Relaxed structures from a DFT study of interstitial Cl in amorphous Ga-Zn oxide (Ga:Zn = 2:1)

They can include metastable forms and reference structures, such as a clean host or a free molecule. Learned potentials proposed many of the starting structures, and made any amorphous part.

A periodic cell (ClGa48O96Zn24, charge -1), relaxed in r2SCAN:
169
Lattice="12.7882 0 0 0 12.7882 0 0 0 12.7882" pbc="T T T"
O 12.451 1.539 0.103
O 8.874 6.295 0.11
Ga 2.307 7.676 0.147
O 8.418 10.615 0.086
Ga 5.788 3.462 0.154
O 5.981 5.329 0.327
O 7.258 2.456 0.61
O 0.949 6.452 0.571
Zn 7.118 6.95 0.631
O 11.143 11.911 0.616
Zn 5.087 9.091 0.656
Ga 0.045 12.704 0.92
O 3.293 0.691 0.969
Ga 11.888 3.123 1.104
O 4.044 7.429 1.08
Zn 1.967 4.71 1.191
O 1.559 9.041 1.239
O 10.891 9.047 1.181
Ga 4.369 11.921 1.337
O 8.027 0.057 1.541
Zn 9.964 0.28 1.624
Zn 12.566 8.155 1.566
Ga 7.501 11.061 1.624
Ga 9.601 5.831 1.705
O 5.734 10.646 1.698
O 10.485 2.085 1.949
O 5.012 3.252 1.865
O 0.761 3.43 1.882
O 10.858 4.542 1.865
Ga 6.976 1.437 2.171
Ga 3.896 1.838 2.268
O 7.476 7.815 2.336
O 8.267 4.742 2.441
Zn 9.327 8.785 2.435
O 5.353 0.62 2.646
Zn 6.386 4.508 2.566
O 0.439 12.63 2.727
Ga 9.466 3.35 2.816
O 2.604 5.643 2.764
Ga 4.019 6.793 2.842
Zn 2.549 9.546 2.799
O 3.299 11.432 2.806
O 10.008 7.057 3.013
O 8.396 10.344 3.075
O 5.515 5.95 3.412
O 0.158 7.39 3.393
O 7.869 2.36 3.501
O 10.269 12.415 3.467
O 3.896 8.482 3.587
O 2.768 2.124 3.662
Zn 0.919 3.025 3.744
Ga 1.879 12.026 3.795
Ga 6.894 7.129 3.905
Ga 1.368 6.118 4.032
Ga 11.903 0.067 4.053
O 1.327 10.276 4.101
Ga 11.321 7.365 4.239
Zn 5.509 12.421 4.323
Ga 8.898 11.559 4.351
O 12.319 1.806 4.451
O 10.984 9.156 4.625
O 7.455 12.718 4.573
O 9.859 3.626 4.683
O 0.423 4.701 4.722
O 7.732 5.979 5.108
Ga 12.651 9.928 5.082
Ga 8.158 1.526 5.156
Ga 4.588 9.015 5.193
O 5.187 10.778 5.216
O 2.606 6.596 5.312
O 1.989 0.159 5.413
Ga 3.129 1.672 5.438
Ga 9.33 5.239 5.444
O 6.048 7.915 5.362
O 12.307 11.746 5.498
O 4.871 1.08 5.615
Ga 11.046 2.44 5.565
O 10.969 6.141 5.565
O 9.805 1.109 5.919
O 9.306 11.135 6.061
Zn 3.11 4.983 6.232
O 2.619 3.139 6.359
Ga 12.396 5.107 6.397
O 0.176 8.654 6.372
Zn 10.114 9.409 6.391
Zn 6.314 6.273 6.526
O 7.388 2.388 6.652
O 3.528 8.98 6.734
O 11.786 3.4 6.903
Zn 1.936 7.551 6.89
Ga 0.805 12.659 6.94
Ga 5.573 11.124 6.972
Ga 5.907 1.321 7.129
O 4.869 5.144 7.138
Ga 10.39 12.334 7.119
O 9.039 4.973 7.274
O 1.226 5.53 7.344
O 9.262 7.945 7.326
O 11.958 0.706 7.397
O 6.668 12.463 7.512
O 6.214 9.586 7.687
O 3.946 11.611 7.747
O 11.13 10.612 7.758
O 1.135 11.025 7.772
Ga 8.396 3.381 7.958
Ga 12.705 9.512 8.016
Ga 2.771 10.16 8.018
O 1.952 0.957 8.075
Ga 7.733 8.65 8.139
Zn 2.057 2.906 8.207
O 11.615 5.844 8.17
Ga 9.905 6.41 8.228
Zn 4.907 8.269 8.287
O 6.687 7.117 8.353
Ga 11.763 2.257 8.504
O 4.803 1.654 8.558
O 1.513 8.647 8.601
O 9.849 2.507 8.732
O 3.493 7.001 8.704
Ga 3.52 0.31 8.772
O 9.522 12.399 8.804
Ga 4.33 5.371 8.886
Ga 0.403 5.289 8.982
O 7.176 3.791 9.215
O 8.475 9.935 9.25
Zn 7.472 11.809 9.213
O 0.324 3.432 9.273
O 11.506 8.714 9.268
O 3.102 4.081 9.388
Ga 10.302 10.202 9.456
O 3.735 9.587 9.635
Zn 7.168 5.682 9.696
Ga 9.273 1.133 9.832
Zn 6.093 2.331 9.931
O 9.043 6.315 9.877
Ga 2.586 8.025 10.028
O 7.431 0.925 10.076
O 11.954 1.318 10.158
O 5.361 5.579 10.417
O 0.883 6.25 10.424
O 3.511 12.364 10.449
O 6.345 10.653 10.532
Zn 12.531 8.149 10.705
Ga 4.526 10.835 10.838
O 10.964 10.894 11.024
Ga 3.272 3.486 11.116
Ga 0.177 2.439 11.206
O 2.009 2.184 11.258
O 4.982 2.842 11.436
O 1.4 8.763 11.416
O 9.317 8.827 11.439
Ga 9.678 7.048 11.451
O 3.468 7.363 11.51
Ga 7.58 9.591 11.475
Zn 11.267 12.777 11.451
O 9.621 1.011 11.621
O 11.453 6.96 11.833
Zn 2.599 0.476 11.947
Ga 12.772 5.706 11.971
O 12.312 3.963 12.113
Ga 4.587 6.031 12.074
Zn 7.847 0.941 12.232
Cl 5.739 0.042 12.344
O 6.438 8.345 12.251
O 1.132 12.043 12.424
O 3.221 4.729 12.476
Zn 1.818 10.333 12.471
O 3.84 10.524 12.604
Ga 10.304 10.215 12.651

A periodic cell (ClGa48O96Zn24, charge -1), relaxed in HSE06:
169
Lattice="12.7882 0 0 0 12.7882 0 0 0 12.7882" pbc="T T T"
O 12.449 1.534 0.105
O 8.869 6.331 0.115
Ga 2.3 7.664 0.148
O 8.422 10.57 0.137
Ga 5.78 3.477 0.176
O 5.958 5.336 0.296
O 7.243 2.457 0.614
O 0.941 6.441 0.554
Zn 7.095 6.93 0.649
O 11.144 11.917 0.614
Zn 5.072 9.094 0.667
Ga 0.045 12.702 0.919
O 3.323 0.695 0.964
Ga 11.878 3.119 1.097
O 4.009 7.459 1.104
Zn 1.957 4.723 1.193
O 1.551 9.036 1.234
O 10.882 9.052 1.167
Ga 4.37 11.917 1.342
O 8.029 0.053 1.55
Zn 9.966 0.28 1.635
Zn 12.562 8.173 1.575
Ga 9.588 5.837 1.699
O 5.734 10.651 1.707
Ga 7.498 11.064 1.654
O 10.835 4.54 1.839
O 10.475 2.092 1.946
O 5.025 3.244 1.889
O 0.743 3.438 1.874
Ga 6.976 1.428 2.165
Ga 3.909 1.828 2.276
O 7.474 7.81 2.346
O 8.259 4.74 2.428
Zn 9.312 8.787 2.42
O 5.361 0.614 2.653
Zn 6.395 4.445 2.675
O 0.437 12.628 2.726
Ga 9.463 3.36 2.803
O 2.596 5.65 2.771
Ga 4.013 6.794 2.844
Zn 2.549 9.537 2.799
O 3.281 11.429 2.791
O 10.011 7.061 2.999
O 8.398 10.349 3.097
O 5.513 5.948 3.398
O 0.144 7.383 3.394
O 7.841 2.378 3.498
O 10.284 12.412 3.473
O 3.885 8.472 3.611
O 2.777 2.128 3.658
Zn 0.914 3.025 3.731
Ga 1.871 12.013 3.792
Ga 6.888 7.121 3.904
Ga 1.358 6.122 4.034
Ga 11.914 0.063 4.061
O 1.312 10.27 4.083
Ga 11.309 7.363 4.235
Zn 5.532 12.428 4.341
O 12.315 1.804 4.446
Ga 8.915 11.566 4.362
O 7.476 12.728 4.574
O 9.85 3.625 4.669
O 0.425 4.701 4.721
O 11.001 9.144 4.652
Ga 8.164 1.54 5.149
O 7.724 5.957 5.092
Ga 12.66 9.925 5.092
Ga 4.598 9.017 5.199
O 5.193 10.778 5.222
O 2.581 6.594 5.319
O 1.991 0.158 5.402
Ga 3.129 1.668 5.43
Ga 9.327 5.234 5.438
O 6.05 7.908 5.355
Ga 11.043 2.444 5.55
O 10.966 6.127 5.548
O 12.331 11.744 5.496
O 4.87 1.084 5.617
O 9.806 1.122 5.911
O 9.339 11.147 6.064
Zn 3.101 4.979 6.219
O 2.622 3.132 6.35
Ga 12.392 5.1 6.39
O 0.196 8.68 6.397
Zn 10.133 9.419 6.419
Zn 6.314 6.267 6.521
O 7.387 2.383 6.648
O 3.541 8.984 6.739
O 11.777 3.397 6.89
Zn 1.935 7.559 6.901
Ga 0.814 12.661 6.939
Ga 5.573 11.118 6.978
Ga 5.909 1.316 7.126
O 4.853 5.154 7.131
Ga 10.393 12.341 7.14
O 9.027 4.969 7.262
O 1.207 5.529 7.348
O 9.269 7.933 7.32
O 11.964 0.706 7.393
O 6.66 12.46 7.51
O 6.219 9.579 7.673
O 11.139 10.623 7.789
O 1.154 11.039 7.782
O 3.953 11.609 7.751
Ga 8.394 3.379 7.949
Ga 12.726 9.541 8.032
Ga 2.784 10.161 8.021
O 1.967 0.953 8.068
Ga 7.741 8.652 8.119
Zn 2.054 2.903 8.199
O 11.598 5.832 8.158
Ga 9.892 6.397 8.223
O 6.696 7.12 8.339
Zn 4.918 8.265 8.284
Ga 11.757 2.255 8.496
O 4.812 1.647 8.553
O 1.536 8.672 8.62
O 9.85 2.533 8.735
O 3.494 7.009 8.716
Ga 3.53 0.308 8.77
O 9.51 12.456 8.792
Ga 4.31 5.369 8.873
Ga 0.376 5.275 8.975
O 7.179 3.788 9.202
O 8.504 9.96 9.162
Zn 7.515 11.814 9.193
O 0.318 3.422 9.256
O 11.544 8.719 9.274
O 3.108 4.066 9.39
Ga 10.31 10.15 9.477
O 3.766 9.603 9.642
Zn 7.17 5.677 9.678
Ga 9.268 1.167 9.835
Zn 6.084 2.342 9.934
O 9.046 6.312 9.875
Ga 2.629 8.061 10.038
O 7.432 0.944 10.089
O 11.95 1.322 10.153
O 5.355 5.572 10.385
O 0.84 6.219 10.426
O 3.538 12.372 10.448
O 6.379 10.648 10.543
Zn 12.57 8.092 10.685
Ga 4.559 10.852 10.845
O 10.937 10.9 11.027
Ga 3.269 3.471 11.116
Ga 0.169 2.43 11.208
O 2 2.181 11.261
Ga 9.665 7.065 11.444
O 1.421 8.753 11.416
O 9.291 8.844 11.382
Zn 11.251 12.783 11.443
O 4.983 2.848 11.454
O 3.471 7.349 11.519
Ga 7.561 9.586 11.529
O 9.621 1.033 11.617
O 11.436 6.96 11.826
Zn 2.601 0.471 11.948
Ga 12.738 5.693 11.977
Ga 4.577 6 12.03
O 12.294 3.95 12.108
Zn 7.841 0.977 12.214
O 6.426 8.343 12.277
Cl 5.755 0.02 12.354
O 1.142 12.038 12.44
O 3.215 4.716 12.468
Zn 1.83 10.327 12.476
O 3.852 10.534 12.599
Ga 10.305 10.233 12.658
